Relaxed point defects in ScAl3N4 (I-42m)

Each is one defect in a periodic cell, named by the atoms that it adds and removes. Nearby atoms may have rearranged, and its site needn't be the most stable one. Unless it was free, the lattice is the bulk crystal's, which may come from another functional.

Sc in place of one N atom (Al30N39Sc11, charge +1, atomic moments summing to 0.7 μB), loosely relaxed in r2SCAN:
80
Lattice="4.5124 0 8.9249 -9.0249 4.5124 0 -4.5124 -9.0249 0" pbc="T T T"
Sc -4.514 -4.592 0.012
Sc -4.397 -8.893 0.127
N -6.005 -5.565 1.113
N -7.891 -3.256 1.149
N -10.304 -1.248 1.147
N -5.556 3.037 1.101
N -3.331 -3.294 1.158
N -5.735 -1.219 1.168
N -1.156 -1.219 1.169
N -3.231 1.131 1.153
N -7.818 1.172 1.15
Sc -2.595 -7.065 2.079
Al -5.043 -6.711 2.158
Al -11.128 -4.979 2.183
Al -6.897 -4.43 2.242
Al -2.285 -4.399 2.224
Al -4.545 -2.26 2.218
Al -8.953 -2.229 2.244
Al -2.252 -0.077 2.214
Al -6.751 -0.004 2.219
Al -4.411 2.137 2.227
Al -9.013 2.219 2.198
N -8.025 -5.564 3.286
N -3.498 -5.592 3.262
N -10.139 -3.469 3.286
N -5.603 -3.46 3.276
N -1.037 -3.483 3.253
N -3.472 -1.084 3.266
N 1.064 -1.141 3.309
N -7.968 -1.039 3.288
N -5.537 1.017 3.274
N -1.155 1.005 3.357
Al -4.547 -4.509 4.447
Sc -2.23 -2.257 4.43
Al -4.492 -0.014 4.45
Al -9.051 -4.53 4.482
Al 0.006 -4.503 4.463
Sc -6.762 -2.24 4.495
Al 0.001 -0.031 4.466
Sc -6.725 2.211 4.502
Sc -2.334 2.249 4.513
Sc -2.289 -6.742 4.703
N -5.57 -5.589 5.6
N -7.996 -3.473 5.615
N -3.419 -3.483 5.57
N 1.05 -3.451 5.627
N -1.044 -1.084 5.636
N -5.532 -1.03 5.621
N -3.485 -8.032 5.683
N -1.025 -5.523 5.672
N -3.494 1.035 5.674
N -5.56 3.461 5.67
Al -6.777 -4.54 6.64
Al -4.442 -2.248 6.596
Al -6.736 0.046 6.642
Al -4.565 -6.794 6.68
Al -2.258 -4.486 6.706
Al -9.019 -2.26 6.674
Al 0.004 -2.272 6.704
Al -2.257 -0.031 6.665
Al 2.272 -0.029 6.74
Al -4.504 2.278 6.737
N -5.631 -3.328 7.528
N -7.806 -1.15 7.593
N -1.186 -7.801 7.742
N -3.36 -5.716 7.676
N -3.297 -1.229 7.718
N -1.224 1.159 7.695
N -1.189 -3.328 7.766
N 1.206 -1.224 7.757
N -5.708 1.204 7.753
N -3.284 3.335 7.766
Al -6.72 -2.272 8.542
Al -2.323 -6.767 8.855
Sc -4.586 -4.511 8.903
Al -2.255 -2.268 8.909
Al 2.273 -2.244 8.922
Sc -4.508 -0.026 8.891
Sc -0.013 -0.013 8.913
Al -2.253 2.19 8.866

Sc in place of one N atom (Al30N39Sc11, charge +5, atomic moments summing to 0.5 μB), loosely relaxed in r2SCAN:
80
Lattice="4.5124 0 8.9249 -9.0249 4.5124 0 -4.5124 -9.0249 0" pbc="T T T"
Sc -9.057 -0.043 0.063
N -10.072 -5.877 1.038
N -5.888 -5.57 1.059
N -7.93 -3.256 1.126
N -1.155 -1.209 1.14
N -7.808 1.189 1.14
N -3.227 1.151 1.104
N -3.307 -3.317 1.171
N -10.478 -1.436 1.241
N -5.737 -1.235 1.202
Al -2.287 -4.458 2.226
Al -6.94 -4.403 2.165
Al -9.03 -2.269 2.237
Al -4.505 -2.263 2.204
Al -6.772 -0.005 2.205
Al -2.213 -0.016 2.156
Al -4.395 2.101 2.159
Al -8.993 2.243 2.161
Sc -2.881 -7.369 2.253
Al -10.727 -5.154 2.52
Al -5.133 -6.14 2.573
N -5.564 -3.591 3.239
N -1.02 -3.482 3.218
N -8.014 -1.063 3.244
N -3.446 -1.018 3.238
N -0.937 1.159 3.17
N -7.891 3.533 3.177
N -8.041 -5.573 3.252
N -3.453 -5.629 3.286
N -10.175 -3.49 3.278
N -5.581 1.09 3.258
Sc -6.766 -2.265 4.409
Sc -2.238 -2.242 4.397
Al -9.016 0.004 4.444
Al -4.528 -0.011 4.429
Al 0.032 0.019 4.44
Al -9.003 -4.55 4.547
Sc -2.374 2.174 4.528
Al -4.532 -4.474 4.554
Sc -6.804 2.181 4.554
Sc -2.231 -6.712 4.802
N -5.591 -5.629 5.579
N -7.972 -3.452 5.606
N -3.431 -3.445 5.605
N -5.584 -1.058 5.584
N -1.045 -1.035 5.566
N -5.567 3.421 5.645
N -3.459 -8.035 5.667
N -0.983 -5.495 5.71
N 1.02 -3.481 5.661
N -3.513 1.003 5.663
Al -6.791 -4.552 6.633
Al -4.48 -2.219 6.615
Al -4.552 -6.832 6.68
Al -2.235 -4.447 6.702
Al -8.985 -2.254 6.686
Al -0.021 -2.235 6.68
Al 2.26 -0.056 6.724
Al -6.753 0.009 6.657
Al -2.277 -0.036 6.681
Al -4.527 2.211 6.732
N -3.296 -5.746 7.62
N -5.687 -3.351 7.603
N -1.158 -7.837 7.713
N -1.234 -3.242 7.74
N -7.823 -1.183 7.688
N 1.208 -1.242 7.742
N -1.219 1.15 7.7
N -3.313 3.312 7.739
N -3.36 -1.191 7.751
N -5.708 1.149 7.775
Al -6.647 -2.185 8.586
Al -2.272 -6.783 8.828
Sc -4.49 -4.538 8.804
Sc -8.998 -4.507 8.914
Sc -0.014 -4.459 8.858
Al 2.266 -2.268 8.914
Al -2.284 -2.225 8.918
Sc -0.016 -0.047 8.904
Al -2.256 2.187 8.853

Sc in place of one N atom (Al30N39Sc11, charge -1, atomic moments summing to 0.5 μB), loosely relaxed in r2SCAN:
80
Lattice="4.5124 0 8.9249 -9.0249 4.5124 0 -4.5124 -9.0249 0" pbc="T T T"
Sc -4.475 -4.63 0.048
Sc -9.142 -4.467 0.029
Al -6.756 -2.271 0.005
Al -2.226 -2.223 0.017
Sc -4.511 0.007 0.001
Sc -4.335 -8.833 0.169
N -5.998 -5.558 1.148
N -10.266 -1.208 1.089
N -5.557 3.04 1.134
N -3.311 -3.288 1.179
N -7.889 -3.228 1.184
N -5.718 -1.206 1.176
N -1.148 -1.206 1.189
N -3.224 1.141 1.174
N -7.807 1.182 1.171
Sc -2.562 -7.048 2.041
Al -5.023 -6.722 2.208
Al -11.206 -4.982 2.201
Al -2.265 -4.439 2.239
Al -4.531 -2.253 2.23
Al -2.231 -0.063 2.234
Al -6.74 0.004 2.234
Al -9.013 2.231 2.216
Al -4.403 2.159 2.249
Al -6.888 -4.416 2.264
Al -8.99 -2.195 2.274
N -3.579 -5.593 3.232
N -7.999 -5.561 3.308
N -10.134 -3.539 3.269
N -1.04 -3.477 3.262
N -5.605 -3.423 3.297
N -3.461 -1.079 3.28
N -7.948 -1.025 3.309
N -5.517 1.019 3.285
N 1.04 -1.189 3.39
N -1.186 0.997 3.422
Al -4.544 -4.506 4.445
Sc -2.209 -2.249 4.436
Al -9.062 -4.526 4.478
Al 0 -4.497 4.468
Sc -6.76 -2.22 4.526
Al -4.47 0 4.46
Al 0.008 -0.024 4.5
Sc -6.703 2.225 4.519
Sc -2.317 2.275 4.546
Sc -2.249 -6.705 4.615
N -5.555 -5.564 5.625
N -7.997 -3.469 5.622
N -3.402 -3.473 5.569
N 1.055 -3.431 5.626
N -5.507 -1.006 5.632
N -3.469 -8.001 5.681
N -1.029 -5.501 5.681
N -1.037 -1.082 5.67
N -3.486 1.047 5.701
N -5.548 3.479 5.699
Al -4.418 -2.233 6.602
Al -6.721 0.08 6.638
Al -4.535 -6.766 6.688
Al -0.002 -6.756 6.68
Al -6.768 -4.515 6.661
Al -2.255 -4.485 6.727
Al 0.015 -2.272 6.728
Al -2.238 -0.017 6.682
Al 2.286 0.012 6.748
Al -4.491 2.309 6.759
N -5.607 -3.3 7.511
N -7.802 -1.096 7.534
N -3.371 -5.681 7.725
N -3.266 -1.227 7.724
N -1.207 1.179 7.707
N -1.188 -7.764 7.759
N -1.172 -3.338 7.796
N 1.217 -1.203 7.769
N -5.704 1.237 7.755
N -3.256 3.342 7.771
Al -6.756 -2.253 8.507
Al -2.313 -6.741 8.885
Sc -4.495 -0.011 8.876
Al -2.241 2.212 8.889

Sc in place of one N atom (Al30N39Sc11, charge -3, atomic moments summing to 0.6 μB), loosely relaxed in r2SCAN:
80
Lattice="4.5124 0 8.9249 -9.0249 4.5124 0 -4.5124 -9.0249 0" pbc="T T T"
Al -6.75 -2.28 0.002
Al -2.226 -2.23 0.021
Sc -4.467 -4.656 0.06
Sc -9.178 -4.436 0.062
Sc -4.322 -8.822 0.185
N -10.251 -1.183 1.014
N -5.999 -5.562 1.159
N -3.305 -3.294 1.185
N -7.883 -3.212 1.194
N -5.71 -1.207 1.167
N -1.152 -1.207 1.188
N -3.237 1.141 1.174
N -7.802 1.181 1.178
N -5.572 3.046 1.151
Sc -2.545 -7.021 2.002
Al -5.003 -6.717 2.244
Al -4.529 -2.262 2.23
Al -2.238 -0.063 2.234
Al -6.736 0 2.236
Al -9.01 2.23 2.22
Al -11.196 -4.947 2.262
Al -2.244 -4.468 2.253
Al -6.89 -4.416 2.27
Al -9.02 -2.177 2.289
Al -4.413 2.168 2.256
N -3.606 -5.57 3.208
N -7.992 -5.569 3.313
N -10.094 -3.556 3.259
N -1.038 -3.466 3.258
N -5.612 -3.414 3.301
N -3.464 -1.086 3.279
N -7.931 -1.02 3.308
N -5.51 1.009 3.285
N 1.034 -1.228 3.404
N -1.228 0.988 3.428
Al -4.541 -4.51 4.438
Sc -2.194 -2.242 4.43
Al -9.073 -4.53 4.474
Al -0.028 -4.525 4.454
Sc -6.768 -2.221 4.53
Al -4.466 -0.002 4.46
Al 0.038 0.006 4.464
Sc -6.694 2.218 4.518
Sc -2.311 2.285 4.55
Sc -2.284 -6.754 4.551
N -5.549 -5.557 5.639
N -8.001 -3.48 5.628
N -3.396 -3.471 5.563
N 1.043 -3.443 5.617
N -5.503 -1.003 5.631
N -3.486 -8.01 5.723
N -1.054 -5.522 5.668
N -1.017 -1.068 5.66
N -3.487 1.044 5.709
N -5.546 3.481 5.718
Al -4.41 -2.234 6.596
Al -6.727 0.078 6.636
Al -4.531 -6.756 6.705
Al -0.024 -6.762 6.67
Al -6.768 -4.513 6.668
Al -2.259 -4.505 6.721
Al 0.014 -2.28 6.719
Al -2.222 -0.017 6.673
Al 2.288 0.015 6.761
Al -4.492 2.314 6.765
N -5.602 -3.297 7.493
N -7.816 -1.101 7.509
N -3.384 -5.669 7.749
N -3.241 -1.237 7.706
N -5.714 1.242 7.745
N -1.217 1.185 7.715
N -1.192 -7.763 7.774
N -1.169 -3.351 7.79
N 1.215 -1.215 7.771
N -3.253 3.34 7.776
Al -6.729 -2.22 8.491
Sc -4.475 -0.004 8.843
Al -2.316 -6.733 8.896
Sc 0.003 0.009 8.915
Al -2.242 2.223 8.906

Al in place of one N atom (Al31N39Sc10, charge +2, atomic moments summing to 0.9 μB), relaxed in r2SCAN:
80
Lattice="4.5124 0 8.9249 -9.0249 4.5124 0 -4.5124 -9.0249 0" pbc="T T T"
Sc -4.355 -8.862 0.155
N -10.167 -5.868 1.139
N -7.864 -3.292 1.15
N -7.836 1.17 1.148
N -5.874 -5.649 1.151
N -3.307 -3.295 1.153
N -10.345 -1.317 1.162
N -5.733 -1.225 1.171
N -1.149 -1.183 1.171
N -3.282 1.161 1.159
Al -2.544 -7.042 1.974
Al -6.85 -4.471 2.226
Al -2.272 -4.42 2.204
Al -4.524 -2.259 2.211
Al -8.948 -2.249 2.222
Al -6.76 -0.006 2.213
Al -2.272 -0.047 2.212
Al -9.027 2.221 2.203
Al -4.474 2.177 2.218
Al -4.906 -6.694 2.301
Al -11.199 -4.889 2.292
N -3.422 -5.696 3.177
N -1.047 -3.502 3.245
N -10.221 -3.402 3.199
N -8.048 -5.537 3.264
N -5.556 -3.501 3.256
N 1.032 -1.156 3.342
N -7.979 -1.055 3.27
N -3.471 -1.075 3.269
N -5.559 1.027 3.272
N -1.152 1.014 3.354
Al -4.522 -4.531 4.439
Sc -2.228 -2.256 4.426
Al -4.502 -0.009 4.447
Al -9.061 -4.509 4.462
Sc -6.745 -2.253 4.452
Al -9.026 -0.008 4.457
Al -0.012 -0.027 4.489
Sc -6.741 2.204 4.516
Sc -2.359 2.257 4.498
Sc -2.293 -6.772 4.657
N -5.562 -5.598 5.587
N -7.994 -3.456 5.588
N -3.416 -3.501 5.562
N 1.033 -3.463 5.629
N -5.544 -1.045 5.616
N -3.481 -8.025 5.695
N -1.04 -5.549 5.657
N -1.062 -1.072 5.652
N -3.503 1.048 5.673
N -5.564 3.486 5.65
Al -6.782 -4.533 6.631
Al -4.443 -2.257 6.595
Al -6.741 0.046 6.635
Al -4.558 -6.795 6.694
Al -2.253 -4.503 6.7
Al -9.022 -2.263 6.674
Al -0.002 -2.266 6.702
Al -2.272 -0.014 6.68
Al -4.512 2.296 6.735
Al 2.279 -0.021 6.754
N -5.636 -3.338 7.56
N -7.819 -1.138 7.608
N -3.338 -5.725 7.706
N -3.317 -1.226 7.729
N -5.705 1.206 7.75
N -1.238 1.186 7.719
N -1.158 -7.812 7.777
N -1.202 -3.324 7.759
N 1.209 -1.223 7.755
N -3.301 3.365 7.773
Al -6.704 -2.23 8.524
Al -2.297 -6.781 8.887
Sc -4.559 -4.527 8.897
Sc 0 -4.548 8.919
Al -2.257 -2.266 8.908
Al 2.287 -2.227 8.922
Sc -4.528 -0.031 8.906
Sc -0.021 -0.015 8.907
Al -2.278 2.217 8.885

Al in place of one N atom (Al31N39Sc10, charge +4), loosely relaxed in r2SCAN:
80
Lattice="4.5124 0 8.9249 -9.0249 4.5124 0 -4.5124 -9.0249 0" pbc="T T T"
Sc -4.452 -8.965 0.096
N -10.185 -5.809 1.119
N -5.824 -5.679 1.126
N -7.841 -3.309 1.143
N -3.316 -3.289 1.152
N -10.319 -1.308 1.159
N -5.739 -1.221 1.178
N -1.175 -1.198 1.155
N -7.824 1.198 1.16
N -3.296 1.171 1.15
Al -2.454 -6.966 2.06
Al -6.834 -4.483 2.216
Al -2.267 -4.373 2.2
Al -4.528 -2.253 2.212
Al -8.893 -2.248 2.212
Al -6.756 0.004 2.213
Al -2.291 -0.042 2.199
Al -9.027 2.228 2.202
Al -4.482 2.18 2.207
Al -4.905 -6.61 2.364
Al -11.104 -4.893 2.367
N -3.399 -5.716 3.16
N -10.231 -3.384 3.183
N -8.043 -5.542 3.256
N -5.545 -3.525 3.25
N -1.045 -3.487 3.251
N -3.475 -1.065 3.268
N 1.038 -1.093 3.287
N -7.976 -1.049 3.267
N -5.569 1.049 3.278
N -1.099 1.023 3.287
Sc -6.744 -2.261 4.438
Sc -2.246 -2.249 4.438
Al -9.034 -4.529 4.483
Al -4.538 -4.521 4.469
Al -9.026 -0.012 4.459
Al -4.52 -0.014 4.451
Al -0.012 -0.019 4.479
Sc -6.777 2.192 4.521
Sc -2.368 2.222 4.491
Sc -2.288 -6.766 4.721
N -5.581 -5.613 5.582
N -7.99 -3.458 5.591
N -3.432 -3.507 5.582
N 1.02 -3.48 5.647
N -5.564 -1.065 5.628
N -1.067 -1.059 5.634
N -5.578 3.473 5.627
N -3.489 -8.031 5.691
N -1.021 -5.552 5.676
N -3.512 1.038 5.667
Al -6.797 -4.55 6.632
Al -4.457 -2.268 6.61
Al -6.759 0.026 6.647
Al -4.566 -6.808 6.693
Al -2.247 -4.503 6.699
Al -9.016 -2.278 6.68
Al -0.017 -2.257 6.691
Al -2.28 -0.017 6.68
Al 2.258 -0.043 6.736
Al -4.534 2.269 6.714
N -5.677 -3.366 7.618
N -3.317 -5.75 7.686
N -1.219 -3.305 7.742
N -7.834 -1.185 7.677
N -3.334 -1.228 7.734
N 1.196 -1.228 7.744
N -5.72 1.19 7.747
N -1.25 1.19 7.721
N -1.157 -7.852 7.77
N -3.34 3.353 7.769
Al -6.602 -2.141 8.54
Al -2.293 -6.802 8.875
Sc -4.504 -4.547 8.875
Sc -0.018 -4.5 8.899
Al -2.255 -2.254 8.906
Al 2.262 -2.24 8.901
Sc -4.494 0.011 8.907
Sc -0.032 -0.02 8.899
Al -2.28 2.223 8.881

Al in place of one N atom (Al31N39Sc10, charge -2), loosely relaxed in r2SCAN:
80
Lattice="4.5124 0 8.9249 -9.0249 4.5124 0 -4.5124 -9.0249 0" pbc="T T T"
Al -6.794 -6.745 0.011
Sc -4.504 -4.655 0.031
Sc -9.105 -4.457 0.03
Sc -4.502 -0.004 0.007
Al -6.719 2.258 0.005
Al -3.407 -7.893 1.145
N -10.179 -1.128 1.141
N -10.081 -5.875 1.209
N -5.917 -5.597 1.229
N -7.859 -3.256 1.174
N -3.367 -3.337 1.156
N -1.251 -1.303 1.21
N -5.717 -1.22 1.17
N -3.244 1.15 1.176
N -7.77 1.215 1.181
Al -2.285 -4.509 2.202
Al -4.538 -2.273 2.232
Al -9.036 -2.23 2.221
Al -6.747 -0.009 2.231
Al -2.206 -0.019 2.23
Al -8.988 2.256 2.22
Al -6.872 -4.432 2.283
Al -4.404 2.176 2.263
Al -4.789 -6.563 2.407
Al -11.06 -4.745 2.387
N -1.037 -3.485 3.239
N -7.969 -5.586 3.35
N -3.526 -5.414 3.329
N -5.627 -3.404 3.332
N -3.453 -1.085 3.256
N -7.964 -1.036 3.282
N -5.514 1.005 3.275
N -9.937 -3.481 3.351
N 1.084 -1.161 3.396
N -1.183 1.061 3.43
Sc -2.331 -6.803 4.312
Al -0.029 -4.523 4.44
Sc -2.208 -2.261 4.408
Al -4.47 -0.033 4.434
Al -8.986 -4.525 4.539
Al -4.525 -4.42 4.517
Sc -6.811 -2.223 4.534
Al 0.002 -0.003 4.453
Sc -6.725 2.189 4.499
Sc -2.291 2.286 4.608
N -3.481 -7.956 5.603
N -1.105 -5.587 5.571
N 1.026 -3.466 5.609
N -3.394 -3.407 5.622
N -1.031 -1.074 5.641
N -5.525 -1.016 5.618
N -5.521 -5.509 5.671
N -7.973 -3.482 5.708
N -3.474 0.985 5.666
N -5.556 3.455 5.675
Al -4.415 -2.198 6.636
Al -6.753 0.048 6.625
Al 2.204 0.019 6.647
Al -0.044 -6.765 6.669
Al -4.485 -6.735 6.692
Al -6.744 -4.481 6.739
Al -2.259 -4.526 6.68
Al -0.01 -2.292 6.696
Al -2.21 -0.015 6.689
Al -4.503 2.206 6.681
N -5.593 -3.238 7.596
N -7.81 -1.119 7.554
N -1.315 -7.747 7.667
N -3.244 -1.198 7.747
N 1.191 -1.216 7.73
N -5.731 1.205 7.733
N -1.161 1.196 7.721
N -3.226 3.212 7.666
N -3.343 -5.669 7.765
N -1.18 -3.361 7.763
Sc -4.788 4.248 8.612
Al -6.639 -2.101 8.655
Al -2.236 -2.286 8.918
Al 2.204 -2.303 8.921
Sc -4.457 0.038 8.903

Al in place of one N atom (Al31N39Sc10, charge +3, atomic moments summing to 0.4 μB), relaxed in r2SCAN:
80
Lattice="4.5124 0 8.9249 -9.0249 4.5124 0 -4.5124 -9.0249 0" pbc="T T T"
Sc -4.421 -8.913 0.154
N -10.136 -5.877 1.11
N -5.885 -5.631 1.132
N -7.868 -3.289 1.148
N -3.319 -3.293 1.159
N -10.346 -1.308 1.171
N -5.738 -1.222 1.175
N -1.169 -1.196 1.159
N -7.826 1.181 1.151
N -3.28 1.159 1.155
Al -2.513 -6.991 2.048
Al -6.857 -4.463 2.227
Al -2.273 -4.391 2.211
Al -4.532 -2.253 2.217
Al -8.934 -2.246 2.224
Al -6.758 -0.003 2.216
Al -2.283 -0.047 2.21
Al -9.022 2.228 2.191
Al -4.465 2.166 2.216
Al -4.916 -6.651 2.286
Al -11.104 -4.879 2.266
N -3.418 -5.694 3.187
N -1.037 -3.488 3.248
N -10.238 -3.389 3.201
N -8.055 -5.535 3.263
N -5.558 -3.506 3.258
N -7.981 -1.053 3.27
N -3.476 -1.069 3.274
N 1.051 -1.08 3.254
N -5.566 1.037 3.281
N -1.126 1.026 3.313
Sc -2.238 -2.254 4.431
Al -9.058 -4.522 4.478
Al -4.534 -4.53 4.451
Sc -6.75 -2.259 4.45
Al -9.021 -0.009 4.461
Al -4.515 -0.01 4.457
Al -0.006 -0.012 4.465
Sc -6.765 2.216 4.496
Sc -2.359 2.245 4.486
Sc -2.292 -6.757 4.701
N -5.575 -5.607 5.587
N -7.999 -3.462 5.593
N -3.423 -3.507 5.57
N 1.037 -3.471 5.64
N -5.558 -1.058 5.627
N -1.053 -1.067 5.628
N -5.579 3.47 5.642
N -3.482 -8.032 5.689
N -1.016 -5.548 5.678
N -3.505 1.045 5.67
Al -6.793 -4.548 6.632
Al -4.45 -2.267 6.598
Al -4.565 -6.807 6.688
Al -2.246 -4.499 6.7
Al -9.017 -2.278 6.685
Al -0.007 -2.26 6.696
Al -6.751 0.026 6.652
Al -2.272 -0.019 6.671
Al 2.266 -0.037 6.748
Al -4.525 2.28 6.729
N -5.654 -3.36 7.582
N -3.323 -5.743 7.681
N -7.818 -1.199 7.679
N -3.325 -1.228 7.726
N -1.243 1.179 7.713
N -1.157 -7.839 7.779
N -1.208 -3.31 7.751
N 1.2 -1.228 7.753
N -5.714 1.192 7.756
N -3.324 3.363 7.782
Al -6.607 -2.195 8.559
Al -2.298 -6.789 8.879
Sc -4.522 -4.545 8.879
Sc -0.016 -4.525 8.915
Al -2.26 -2.258 8.909
Al 2.267 -2.24 8.913
Sc -4.508 -0.013 8.91
Sc -0.026 -0.017 8.905
Al -2.273 2.215 8.875

Al in place of one N atom (Al31N39Sc10, charge +1, atomic moments summing to 0.5 μB), relaxed in r2SCAN:
80
Lattice="4.5124 0 8.9249 -9.0249 4.5124 0 -4.5124 -9.0249 0" pbc="T T T"
Sc -4.506 -4.587 0.013
Al -2.224 -2.23 0.005
Sc -4.336 -8.829 0.192
N -7.835 1.158 1.143
N -5.617 3.094 1.135
N -5.934 -5.606 1.157
N -7.89 -3.272 1.153
N -3.312 -3.3 1.159
N -10.367 -1.316 1.168
N -5.733 -1.229 1.172
N -1.147 -1.189 1.176
N -3.265 1.148 1.163
Al -2.61 -7.075 1.922
Al -4.921 -6.702 2.241
Al -11.175 -4.876 2.217
Al -6.879 -4.45 2.238
Al -2.279 -4.434 2.215
Al -4.528 -2.264 2.216
Al -8.986 -2.247 2.234
Al -2.259 -0.051 2.218
Al -6.761 -0.013 2.216
Al -9.017 2.222 2.197
Al -4.454 2.161 2.226
N -3.426 -5.663 3.21
N -1.037 -3.5 3.24
N -10.212 -3.402 3.228
N -8.058 -5.536 3.277
N -5.571 -3.487 3.269
N -7.983 -1.057 3.273
N -3.469 -1.079 3.269
N 1.05 -1.142 3.314
N -5.554 1.016 3.276
N -1.164 1.02 3.365
Al -4.513 -4.534 4.433
Sc -2.218 -2.259 4.419
Al -4.494 -0.007 4.449
Al -9.078 -4.503 4.467
Sc -6.752 -2.249 4.469
Al -9.024 -0.005 4.46
Al -0.003 -0.02 4.473
Sc -6.736 2.22 4.499
Sc -2.351 2.268 4.5
Sc -2.298 -6.767 4.639
N -5.558 -5.593 5.589
N -7.999 -3.462 5.594
N -3.407 -3.492 5.558
N 1.044 -3.454 5.624
N -1.05 -1.077 5.645
N -5.535 -1.035 5.614
N -3.478 -8.025 5.693
N -1.04 -5.545 5.656
N -3.497 1.05 5.675
N -5.566 3.482 5.664
Al -6.779 -4.534 6.631
Al -4.433 -2.252 6.584
Al -6.735 0.049 6.635
Al -4.556 -6.791 6.69
Al -2.256 -4.503 6.704
Al -9.025 -2.262 6.673
Al 0.003 -2.27 6.708
Al -2.264 -0.017 6.673
Al -4.504 2.299 6.746
Al 2.282 -0.014 6.761
N -5.623 -3.329 7.522
N -7.805 -1.146 7.594
N -3.354 -5.714 7.708
N -3.307 -1.225 7.726
N -1.23 1.175 7.711
N -1.165 -7.797 7.78
N -1.191 -3.334 7.768
N 1.21 -1.222 7.763
N -5.7 1.204 7.758
N -3.284 3.362 7.777
Al -6.706 -2.266 8.522
Al -2.307 -6.766 8.89
Sc -4.598 -4.515 8.91
Al -2.259 -2.274 8.912
Sc -4.536 -0.049 8.913
Sc -0.018 -0.012 8.915
Al -2.269 2.207 8.882

Al in place of one N atom (Al31N39Sc10, charge +5, atomic moments summing to 0.5 μB), loosely relaxed in r2SCAN:
80
Lattice="4.5124 0 8.9249 -9.0249 4.5124 0 -4.5124 -9.0249 0" pbc="T T T"
Sc -4.477 -8.989 0.081
N -10.173 -5.806 1.107
N -5.826 -5.676 1.117
N -7.84 -3.313 1.136
N -3.327 -3.283 1.147
N -10.327 -1.321 1.148
N -3.294 1.168 1.145
N -5.744 -1.219 1.179
N -1.18 -1.204 1.15
N -7.814 1.208 1.163
Al -2.409 -6.925 2.12
Al -6.843 -4.476 2.214
Al -2.274 -4.349 2.192
Al -8.872 -2.251 2.206
Al -4.533 -2.247 2.211
Al -6.754 0.008 2.213
Al -2.293 -0.044 2.192
Al -9.024 2.232 2.195
Al -4.472 2.166 2.204
Al -4.959 -6.536 2.424
Al -11.022 -4.952 2.429
N -3.399 -5.719 3.146
N -5.549 -3.529 3.249
N -1.041 -3.488 3.243
N -10.234 -3.383 3.178
N -8.046 -5.546 3.255
N -3.478 -1.06 3.27
N 1.045 -1.073 3.267
N -7.979 -1.047 3.262
N -1.083 1.028 3.269
N -5.574 1.056 3.282
Sc -6.748 -2.257 4.436
Sc -2.244 -2.247 4.432
Al -9.017 -4.544 4.504
Al -4.562 -4.502 4.491
Al -9.031 -0.018 4.456
Al -4.526 -0.014 4.454
Al -0.009 -0.016 4.477
Sc -6.793 2.181 4.53
Sc -2.384 2.207 4.5
Sc -2.301 -6.762 4.753
N -5.587 -5.623 5.578
N -7.987 -3.456 5.594
N -3.429 -3.513 5.579
N 1.01 -3.487 5.649
N -5.57 -1.069 5.636
N -1.069 -1.056 5.625
N -5.585 3.465 5.623
N -3.493 -8.039 5.695
N -1.018 -5.558 5.68
N -3.519 1.031 5.674
Al -6.803 -4.555 6.631
Al -4.444 -2.266 6.6
Al -6.765 0.033 6.643
Al -4.571 -6.816 6.696
Al -2.242 -4.503 6.701
Al -9.017 -2.285 6.682
Al -0.026 -2.256 6.689
Al 2.251 -0.054 6.738
Al -2.281 -0.021 6.681
Al -4.542 2.262 6.715
N -5.671 -3.38 7.615
N -3.311 -5.759 7.674
N -1.225 -3.302 7.739
N -7.841 -1.194 7.689
N -3.34 -1.229 7.736
N 1.189 -1.234 7.74
N -1.255 1.187 7.721
N -1.158 -7.862 7.765
N -5.725 1.182 7.752
N -3.346 3.351 7.767
Al -6.529 -2.082 8.478
Al -2.294 -6.81 8.869
Sc -4.488 -4.554 8.863
Sc -0.025 -4.491 8.893
Al -2.254 -2.252 8.904
Al 2.252 -2.243 8.896
Sc -4.474 0.03 8.909
Sc -0.035 -0.024 8.896
Al -2.278 2.226 8.877
